Relaxed structures: I-42d CuGaS2(110) on F-43m ScNiSb(110)

2 cells of CuGaS2(110) on 3 of ScNiSb(110), with [1-10] along [1-1-2]; the film is strained by +0.4% and −1.0% in the plane and +0.1% along its normal. The learned potential PET-MAD placed the film on the substrate, for up to three pairs of terminations. DFT then relaxed up to 6 Å on each side of the interface, with the rest of the substrate held and the rest of the film rigid, and the same atoms of each slab alone.

The interface (24 Cu, 24 Ga, 33 Ni, 48 S, 33 Sb and 33 Sc atoms), relaxed in r2SCAN+rVV10:
195
Lattice="4.2891 6.0657 0 -8.5783 6.0657 0 0 0 60.48" pbc="T T F"
Sb 0 3.015 7.875
Sb -4.289 9.081 7.875
Sb 0 9.081 7.875
Sc -4.288 6.031 8.077
Sc 0.001 6.031 8.077
Sc -4.288 12.096 8.077
Ni -2.145 4.454 8.177
Ni 2.144 4.454 8.177
Ni -2.145 10.52 8.177
Sc -2.142 3.027 10.127
Sc -6.431 9.093 10.127
Sc -2.142 9.093 10.127
Ni 0 1.508 10.172
Sb -6.434 6.076 10.157
Sb -2.145 6.076 10.157
Sb 2.144 6.076 10.157
Ni -4.289 7.574 10.172
Ni 0 7.574 10.172
Sc 0.002 0.001 12.292
Sb -4.29 3.034 12.29
Sb -0.001 3.034 12.29
Ni -2.145 4.547 12.292
Ni 2.144 4.547 12.292
Sc -4.287 6.067 12.292
Sc 0.002 6.067 12.292
Sb -4.29 9.1 12.29
Ni -2.145 10.612 12.292
Ni 0 1.516 14.418
Sc -2.145 3.033 14.418
Sc 2.145 3.033 14.418
Sb -6.434 6.066 14.418
Sb -2.145 6.066 14.418
Sb 2.145 6.066 14.418
Ni -4.289 7.582 14.418
Ni 0 7.582 14.418
Sc -2.145 9.099 14.418
Sc 0 0 16.563
Sb -4.289 3.033 16.563
Sb 0 3.033 16.563
Ni -6.434 4.549 16.563
Ni -2.145 4.549 16.563
Ni 2.145 4.549 16.563
Sc -4.289 6.066 16.563
Sc 0 6.066 16.563
Sb -4.289 9.099 16.563
Ni 0 1.516 18.707
Sc -2.145 3.033 18.707
Sc 2.145 3.033 18.707
Sb -6.434 6.066 18.707
Sb -2.145 6.066 18.707
Sb 2.145 6.066 18.707
Ni -4.289 7.582 18.707
Ni 0 7.582 18.707
Sc -2.145 9.099 18.707
Sc 0 0 20.852
Sb -4.289 3.033 20.852
Sb 0 3.033 20.852
Ni -6.434 4.549 20.852
Ni -2.145 4.549 20.852
Ni 2.145 4.549 20.852
Sc -4.289 6.066 20.852
Sc 0 6.066 20.852
Sb -4.289 9.099 20.852
Ni 0 1.516 22.996
Sc -2.145 3.033 22.996
Sc 2.145 3.033 22.996
Sb -6.434 6.066 22.996
Sb -2.145 6.066 22.996
Sb 2.145 6.066 22.996
Ni -4.289 7.582 22.996
Ni 0 7.582 22.996
Sc -2.145 9.099 22.996
Sb -0.002 3.021 25.138
Ni -2.148 4.54 25.126
Ni 2.151 4.545 25.12
Sc -0.008 6.053 25.146
Sb -4.276 9.083 25.117
Sb -0.015 9.088 25.125
Ni -2.149 10.606 25.123
Sc -4.293 6.047 25.151
Sc -4.287 12.12 25.15
Sc -2.172 2.994 27.229
Sc -6.388 9.045 27.214
Ni -0.012 1.495 27.341
Sb -6.465 6.051 27.287
Sb -2.147 6.058 27.302
Sb 2.145 6.053 27.275
Ni -4.289 7.538 27.264
Ni 0.003 7.556 27.281
Sc -2.161 9.063 27.286
Sb 0.034 3.238 29.19
Ni -2.097 4.526 29.346
Ni 2.124 4.533 29.298
Ni -2.247 10.627 29.288
Sb -4.229 3.073 29.363
Sb -4.368 9.116 29.354
Sc -4.389 6.045 29.562
Sc 0.047 6.183 29.618
Sc 4.207 6.083 29.725
S 1.942 5.689 31.22
Cu -2.503 1.98 31.304
S -0.125 2.029 31.432
Ga -2.119 5.174 31.499
Ga -6.503 4.824 31.566
Cu -4.319 8.021 31.698
S -2.119 8.543 31.877
S -4.408 5.802 32.086
Cu 2.941 4.994 33.183
Ga 0.99 1.679 33.457
S -3.275 2.524 33.512
S -7.675 5.485 33.5
S -5.549 8.765 33.479
S -1.03 5.532 33.557
Ga -1.149 7.794 33.7
Cu -3.189 4.778 33.779
S -0.062 2.488 35.347
S 2.062 5.567 35.347
Ga -2.222 1.776 35.402
Cu -6.59 4.825 35.369
Ga -4.436 7.922 35.354
Cu -0.039 4.73 35.495
S -4.457 5.615 35.461
S -2.272 8.631 35.489
Cu 0.963 1.792 37.276
S -3.32 2.546 37.282
Ga -3.333 4.831 37.278
Ga 3.101 4.831 37.278
S -7.609 5.578 37.272
S -1.175 5.578 37.272
Cu -1.182 7.858 37.276
S -5.465 8.612 37.282
Cu -2.253 1.794 39.154
S -0.102 2.546 39.151
Ga -6.549 4.831 39.156
Ga -0.116 4.831 39.156
S -4.392 5.58 39.161
S 2.042 5.579 39.161
Cu -4.398 7.86 39.154
S -2.247 8.612 39.151
Ga 0.957 1.798 41.035
S -3.32 2.545 41.029
Cu -3.326 4.825 41.033
Cu 3.107 4.825 41.033
S -7.609 5.579 41.039
S -1.176 5.579 41.039
Ga -1.188 7.863 41.035
S -5.464 8.611 41.029
Ga -2.26 1.798 42.913
S -0.103 2.547 42.918
Cu -6.543 4.827 42.911
Cu -0.109 4.827 42.911
S -4.392 5.579 42.908
S 2.042 5.579 42.908
Ga -4.405 7.864 42.913
S -2.247 8.612 42.918
Cu 0.963 1.792 44.79
S -3.32 2.546 44.796
Ga -3.333 4.831 44.792
Ga 3.101 4.831 44.792
S -7.609 5.578 44.786
S -1.175 5.578 44.786
Cu -1.182 7.858 44.79
S -5.465 8.612 44.796
Cu -2.253 1.794 46.668
S -0.102 2.546 46.665
Ga -6.549 4.831 46.67
Ga -0.116 4.831 46.67
S -4.392 5.58 46.675
S 2.042 5.579 46.675
Cu -4.398 7.86 46.668
S -2.247 8.612 46.665
Ga 0.964 1.82 48.545
S -3.303 2.53 48.538
Ga -1.181 7.885 48.545
S -5.448 8.596 48.538
Cu -3.326 4.809 48.558
Cu 3.108 4.809 48.558
S -7.614 5.595 48.563
S -1.18 5.595 48.563
Ga -2.237 1.73 50.422
S -0.125 2.606 50.392
S -4.465 5.524 50.42
S 1.968 5.524 50.42
Ga -4.381 7.796 50.422
S -2.27 8.671 50.392
Cu -6.768 4.93 50.609
Cu -0.334 4.93 50.609
Ga -2.877 4.666 51.775
Cu -7.337 7.597 51.767
Cu -0.903 7.597 51.767
Ga -5.021 10.731 51.775
S -3.239 2.514 52.297
S -5.384 8.579 52.297
S -7.561 5.593 52.637
S -1.127 5.593 52.637

The strained slab of I-42d CuGaS2(110) alone (24 Cu, 24 Ga and 48 S atoms), relaxed in r2SCAN+rVV10:
96
Lattice="4.2891 6.0657 0 -8.5783 6.0657 0 0 0 34.56" pbc="T T F"
S -4.352 5.529 6.623
S 2.082 5.529 6.623
S -0.052 2.455 6.939
S -2.196 8.521 6.939
Cu -2.004 1.472 7.466
Ga -6.123 4.612 7.461
Ga 0.311 4.612 7.461
Cu -4.148 7.538 7.466
Cu -3.539 4.854 8.636
Cu 2.895 4.854 8.636
Ga 0.957 1.676 8.818
S -7.701 5.464 8.832
S -1.267 5.464 8.832
Ga -1.187 7.741 8.818
S -3.355 2.541 8.863
S -5.5 8.607 8.863
Ga -2.262 1.752 10.714
S -0.098 2.469 10.711
Cu -6.563 4.747 10.692
Cu -0.13 4.747 10.692
S -4.411 5.528 10.689
S 2.023 5.528 10.689
Ga -4.407 7.818 10.714
S -2.242 8.535 10.711
Cu 0.949 1.728 12.582
S -3.334 2.482 12.588
Ga -3.346 4.767 12.584
Ga 3.087 4.767 12.584
S -7.623 5.515 12.578
S -1.189 5.515 12.578
Cu -1.196 7.794 12.582
S -5.479 8.548 12.588
Cu -2.267 1.731 14.46
S -0.116 2.483 14.457
Ga -6.563 4.767 14.462
Ga -0.129 4.767 14.462
S -4.406 5.516 14.467
S 2.028 5.516 14.467
Cu -4.412 7.796 14.46
S -2.261 8.548 14.457
Ga 0.943 1.734 16.341
S -3.333 2.482 16.335
Cu -3.34 4.761 16.339
Cu 3.093 4.761 16.339
S -7.623 5.515 16.345
S -1.19 5.515 16.345
Ga -1.202 7.8 16.341
S -5.478 8.548 16.335
Ga -2.274 1.734 18.219
S -0.117 2.483 18.224
Cu -6.557 4.763 18.217
Cu -0.123 4.763 18.217
S -4.405 5.515 18.214
S 2.028 5.515 18.214
Ga -4.419 7.8 18.219
S -2.261 8.549 18.224
Cu 0.949 1.728 20.096
S -3.334 2.482 20.102
Ga -3.346 4.767 20.098
Ga 3.087 4.767 20.098
S -7.623 5.515 20.092
S -1.189 5.515 20.092
Cu -1.196 7.794 20.096
S -5.479 8.548 20.102
Cu -2.267 1.731 21.974
S -0.116 2.483 21.971
Ga -6.563 4.767 21.976
Ga -0.129 4.767 21.976
S -4.406 5.516 21.981
S 2.028 5.516 21.981
Cu -4.412 7.796 21.974
S -2.261 8.548 21.971
S -3.317 2.467 23.844
S -5.462 8.533 23.844
Ga 0.95 1.756 23.852
Cu -3.34 4.745 23.864
Cu 3.094 4.745 23.864
S -7.627 5.532 23.869
S -1.194 5.531 23.869
Ga -1.194 7.822 23.852
Ga -2.251 1.666 25.728
S -0.139 2.542 25.698
S -4.479 5.46 25.726
S 1.954 5.46 25.726
Ga -4.395 7.732 25.728
S -2.284 8.608 25.698
Cu -6.782 4.867 25.915
Cu -0.348 4.867 25.915
Ga -2.891 4.602 27.081
Cu -7.351 7.533 27.073
Cu -0.917 7.533 27.073
Ga -5.035 10.668 27.081
S -3.253 2.45 27.603
S -5.398 8.516 27.603
S -7.575 5.529 27.943
S -1.141 5.529 27.943
